Relaxed structures from a DFT study of SiBrI3 adsorbed on Si-terminated TiSi(210) (axes b < c < a)

They can include metastable forms and reference structures, such as a clean host or a free molecule. Learned potentials proposed many of the starting structures, and made any amorphous part.

A slab (BrI3Si33Ti32), relaxed in rev-vdW-DF2 with the first 36 atoms held:
69
Lattice="10.9641 0 0 -4.5495 8.8918 0 0 0 27.5" pbc="T T F"
Si -0.157 1.901 6
Si 4.657 3.206 6
Si -2.432 6.347 6
Si 2.382 7.652 6
Ti 2.087 3.151 6.142
Ti 6.984 4.295 6.142
Ti -0.188 7.597 6.142
Ti 4.709 8.741 6.142
Ti 1.447 0.019 6.636
Ti 6.344 1.162 6.636
Ti -0.828 4.465 6.636
Ti 4.069 5.608 6.636
Si 3.774 1.107 6.778
Si 8.588 2.413 6.778
Si 1.499 5.553 6.778
Si 6.313 6.859 6.778
Si 8.401 0.67 8.426
Si 2.251 1.975 8.426
Si 6.126 5.116 8.426
Si -0.024 6.421 8.426
Ti -0.319 1.92 8.568
Ti 4.578 3.064 8.568
Ti -2.594 6.366 8.568
Ti 2.303 7.51 8.568
Ti 7.73 3.234 9.062
Ti 1.663 4.377 9.062
Ti 5.455 7.68 9.062
Ti -0.612 8.823 9.062
Si 6.182 1.181 9.204
Si -0.907 4.322 9.204
Si 3.907 5.627 9.204
Si -3.182 8.768 9.204
Si -0.155 0.744 10.852
Si 3.72 3.885 10.852
Si -2.43 5.19 10.852
Si 1.445 8.331 10.852
Ti 8.241 0.676 11.036
Ti 2.186 1.827 11
Ti 5.958 5.133 11.032
Ti -0.113 6.287 11.039
Ti 5.327 1.998 11.521
Ti -0.75 3.151 11.463
Ti 3.057 6.458 11.497
Ti -3.007 7.59 11.511
Si 7.637 3.115 11.638
Si 1.52 4.379 11.592
Si 5.37 7.555 11.679
Si -0.755 8.821 11.674
Si 1.241 2.702 13.291
Ti -2.469 5.088 13.338
Ti -0.213 0.625 13.351
Ti 3.542 3.882 13.396
Si 6.181 3.906 13.424
Ti 1.338 8.342 13.353
Si 3.918 8.354 13.523
Si -0.955 7.184 13.552
Ti 0.67 5.26 13.769
Ti 2.928 0.878 13.892
Ti 7.948 1.915 13.866
Ti 5.608 6.3 13.957
Si -0.872 3.215 14.136
Si 5.319 1.801 14.234
Si 2.939 6.295 14.155
Si -3.194 7.649 14.182
I 2.663 2.797 16.059
Br 8.033 2.11 16.487
Si 5.629 2.648 16.54
I 5.85 5.374 16.672
I 5.211 1.713 18.849

A slab (BrI3Si33Ti32), relaxed in rev-vdW-DF2 with the first 36 atoms held:
69
Lattice="10.9641 0 0 -4.5495 8.8918 0 0 0 27.5" pbc="T T F"
Si -0.157 1.901 6
Si 4.657 3.206 6
Si -2.432 6.347 6
Si 2.382 7.652 6
Ti 2.087 3.151 6.142
Ti 6.984 4.295 6.142
Ti -0.188 7.597 6.142
Ti 4.709 8.741 6.142
Ti 1.447 0.019 6.636
Ti 6.344 1.162 6.636
Ti -0.828 4.465 6.636
Ti 4.069 5.608 6.636
Si 3.774 1.107 6.778
Si 8.588 2.413 6.778
Si 1.499 5.553 6.778
Si 6.313 6.859 6.778
Si 8.401 0.67 8.426
Si 2.251 1.975 8.426
Si 6.126 5.116 8.426
Si -0.024 6.421 8.426
Ti -0.319 1.92 8.568
Ti 4.578 3.064 8.568
Ti -2.594 6.366 8.568
Ti 2.303 7.51 8.568
Ti 7.73 3.234 9.062
Ti 1.663 4.377 9.062
Ti 5.455 7.68 9.062
Ti -0.612 8.823 9.062
Si 6.182 1.181 9.204
Si -0.907 4.322 9.204
Si 3.907 5.627 9.204
Si -3.182 8.768 9.204
Si -0.155 0.744 10.852
Si 3.72 3.885 10.852
Si -2.43 5.19 10.852
Si 1.445 8.331 10.852
Ti 8.232 0.687 11.034
Ti 2.162 1.841 11.038
Ti 5.966 5.123 11.036
Ti -0.089 6.272 11
Ti 5.331 2.011 11.495
Ti -0.731 3.144 11.511
Ti 3.052 6.444 11.524
Ti -3.025 7.597 11.462
Si 5.36 7.563 11.638
Si -0.755 8.825 11.592
Si 7.645 3.109 11.676
Si 1.521 4.376 11.675
Ti -0.193 0.645 13.337
Si -1.036 7.146 13.288
Ti 3.614 3.904 13.355
Ti -2.486 5.068 13.351
Ti 1.27 8.326 13.395
Si 3.911 8.349 13.44
Si 6.194 3.904 13.518
Si 1.323 2.739 13.552
Ti 2.946 0.813 13.771
Ti 0.663 5.33 13.892
Ti 5.68 6.353 13.853
Ti 7.885 1.857 13.952
Si -3.15 7.666 14.134
Si 5.215 1.849 14.151
Si -0.916 3.203 14.182
Si 3.059 6.253 14.266
I 0.361 7.259 16.053
Si 3.271 7.139 16.615
I 8.088 0.963 16.68
I 5.862 6.411 16.671
Br 2.795 6.485 18.764

A slab (BrI3Si33Ti32), relaxed in rev-vdW-DF2 with the first 36 atoms held:
69
Lattice="10.9641 0 0 -4.5495 8.8918 0 0 0 27.5" pbc="T T F"
Si -0.157 1.901 6
Si 4.657 3.206 6
Si -2.432 6.347 6
Si 2.382 7.652 6
Ti 2.087 3.151 6.142
Ti 6.984 4.295 6.142
Ti -0.188 7.597 6.142
Ti 4.709 8.741 6.142
Ti 1.447 0.019 6.636
Ti 6.344 1.162 6.636
Ti -0.828 4.465 6.636
Ti 4.069 5.608 6.636
Si 3.774 1.107 6.778
Si 8.588 2.413 6.778
Si 1.499 5.553 6.778
Si 6.313 6.859 6.778
Si 8.401 0.67 8.426
Si 2.251 1.975 8.426
Si 6.126 5.116 8.426
Si -0.024 6.421 8.426
Ti -0.319 1.92 8.568
Ti 4.578 3.064 8.568
Ti -2.594 6.366 8.568
Ti 2.303 7.51 8.568
Ti 7.73 3.234 9.062
Ti 1.663 4.377 9.062
Ti 5.455 7.68 9.062
Ti -0.612 8.823 9.062
Si 6.182 1.181 9.204
Si -0.907 4.322 9.204
Si 3.907 5.627 9.204
Si -3.182 8.768 9.204
Si -0.155 0.744 10.852
Si 3.72 3.885 10.852
Si -2.43 5.19 10.852
Si 1.445 8.331 10.852
Ti 8.238 0.691 11.022
Ti 2.167 1.838 11.037
Ti 5.962 5.127 11.032
Ti -0.106 6.279 11.015
Ti 5.326 2.01 11.5
Ti -0.733 3.147 11.499
Ti 3.054 6.458 11.501
Ti -3.01 7.587 11.499
Si 5.369 7.561 11.649
Si -0.756 8.808 11.613
Si 7.643 3.119 11.678
Si 1.515 4.382 11.663
Ti -0.181 0.641 13.341
Ti 1.32 8.411 13.336
Ti 3.597 3.959 13.354
Ti -2.469 5.088 13.355
Si 3.922 8.375 13.432
Si 1.32 2.737 13.519
Si 6.19 3.933 13.516
Si -0.945 7.184 13.482
Ti 2.934 0.834 13.759
Ti 0.65 5.263 13.93
Ti 5.617 6.368 13.913
Ti 7.856 1.871 13.951
Si 5.18 1.888 14.148
Si -0.936 3.16 14.147
Si 2.948 6.365 14.226
Si -3.161 7.649 14.156
I 7.887 1.031 16.616
I 0.509 5.463 16.647
I 5.618 6.245 16.707
Si 2.999 7.092 16.817
Br 2.87 7.175 19.118

A slab (BrI3Si33Ti32), relaxed in rev-vdW-DF2 with the first 36 atoms held:
69
Lattice="10.9641 0 0 -4.5495 8.8918 0 0 0 27.5" pbc="T T F"
Si -0.157 1.901 6
Si 4.657 3.206 6
Si -2.432 6.347 6
Si 2.382 7.652 6
Ti 2.087 3.151 6.142
Ti 6.984 4.295 6.142
Ti -0.188 7.597 6.142
Ti 4.709 8.741 6.142
Ti 1.447 0.019 6.636
Ti 6.344 1.162 6.636
Ti -0.828 4.465 6.636
Ti 4.069 5.608 6.636
Si 3.774 1.107 6.778
Si 8.588 2.413 6.778
Si 1.499 5.553 6.778
Si 6.313 6.859 6.778
Si 8.401 0.67 8.426
Si 2.251 1.975 8.426
Si 6.126 5.116 8.426
Si -0.024 6.421 8.426
Ti -0.319 1.92 8.568
Ti 4.578 3.064 8.568
Ti -2.594 6.366 8.568
Ti 2.303 7.51 8.568
Ti 7.73 3.234 9.062
Ti 1.663 4.377 9.062
Ti 5.455 7.68 9.062
Ti -0.612 8.823 9.062
Si 6.182 1.181 9.204
Si -0.907 4.322 9.204
Si 3.907 5.627 9.204
Si -3.182 8.768 9.204
Si -0.155 0.744 10.852
Si 3.72 3.885 10.852
Si -2.43 5.19 10.852
Si 1.445 8.331 10.852
Ti 8.242 0.669 11.034
Ti 2.173 1.834 11.028
Ti 5.971 5.119 11.026
Ti -0.096 6.278 11.007
Ti 5.33 2.014 11.527
Ti -0.734 3.142 11.491
Ti 3.035 6.466 11.481
Ti -2.999 7.599 11.479
Si 1.516 4.365 11.628
Si -0.751 8.824 11.631
Si 7.657 3.101 11.681
Si 5.377 7.551 11.696
Ti 3.587 3.865 13.326
Ti -2.45 5.078 13.346
Ti -0.177 0.643 13.357
Si -0.97 7.16 13.397
Ti 1.322 8.32 13.357
Si 1.329 2.724 13.475
Si 6.208 3.913 13.473
Si 3.938 8.381 13.501
Ti 0.703 5.295 13.838
Ti 2.957 0.823 13.88
Ti 7.952 1.918 14.022
Si 3.11 6.206 14.077
Ti 5.664 6.349 14.061
Si -3.146 7.631 14.114
Si 5.34 1.79 14.216
Si -0.842 3.246 14.16
Si 3.872 2.997 15.705
I 1.37 7.031 16.026
Br 5.678 6.162 16.483
I 8.203 1.602 16.647
I 2.614 0.903 16.66

A slab (BrI3Si33Ti32), relaxed in rev-vdW-DF2 with the first 36 atoms held:
69
Lattice="10.9641 0 0 -4.5495 8.8918 0 0 0 27.5" pbc="T T F"
Si -0.157 1.901 6
Si 4.657 3.206 6
Si -2.432 6.347 6
Si 2.382 7.652 6
Ti 2.087 3.151 6.142
Ti 6.984 4.295 6.142
Ti -0.188 7.597 6.142
Ti 4.709 8.741 6.142
Ti 1.447 0.019 6.636
Ti 6.344 1.162 6.636
Ti -0.828 4.465 6.636
Ti 4.069 5.608 6.636
Si 3.774 1.107 6.778
Si 8.588 2.413 6.778
Si 1.499 5.553 6.778
Si 6.313 6.859 6.778
Si 8.401 0.67 8.426
Si 2.251 1.975 8.426
Si 6.126 5.116 8.426
Si -0.024 6.421 8.426
Ti -0.319 1.92 8.568
Ti 4.578 3.064 8.568
Ti -2.594 6.366 8.568
Ti 2.303 7.51 8.568
Ti 7.73 3.234 9.062
Ti 1.663 4.377 9.062
Ti 5.455 7.68 9.062
Ti -0.612 8.823 9.062
Si 6.182 1.181 9.204
Si -0.907 4.322 9.204
Si 3.907 5.627 9.204
Si -3.182 8.768 9.204
Si -0.155 0.744 10.852
Si 3.72 3.885 10.852
Si -2.43 5.19 10.852
Si 1.445 8.331 10.852
Ti 8.233 0.686 11.034
Ti 2.161 1.842 11.038
Ti 5.967 5.121 11.037
Ti -0.089 6.272 11.005
Ti 5.331 2.01 11.494
Ti -0.734 3.145 11.512
Ti 3.049 6.444 11.525
Ti -3.025 7.597 11.466
Si 5.361 7.562 11.636
Si -0.755 8.824 11.589
Si 7.644 3.107 11.678
Si 1.52 4.375 11.676
Ti -0.194 0.648 13.338
Si -1.046 7.155 13.293
Ti 3.614 3.887 13.35
Ti -2.488 5.068 13.351
Ti 1.271 8.319 13.397
Si 3.916 8.348 13.436
Si 6.194 3.897 13.522
Si 1.316 2.744 13.554
Ti 2.934 0.822 13.753
Ti 5.69 6.351 13.849
Ti 0.661 5.336 13.895
Ti 7.879 1.85 13.954
Si 5.208 1.838 14.148
Si -3.15 7.674 14.144
Si -0.92 3.204 14.188
Si 3.082 6.232 14.234
Br 0.477 7.198 15.84
Si 3.235 7.088 16.553
I 7.994 0.921 16.678
I 5.826 6.431 16.677
I 2.526 6.218 18.814
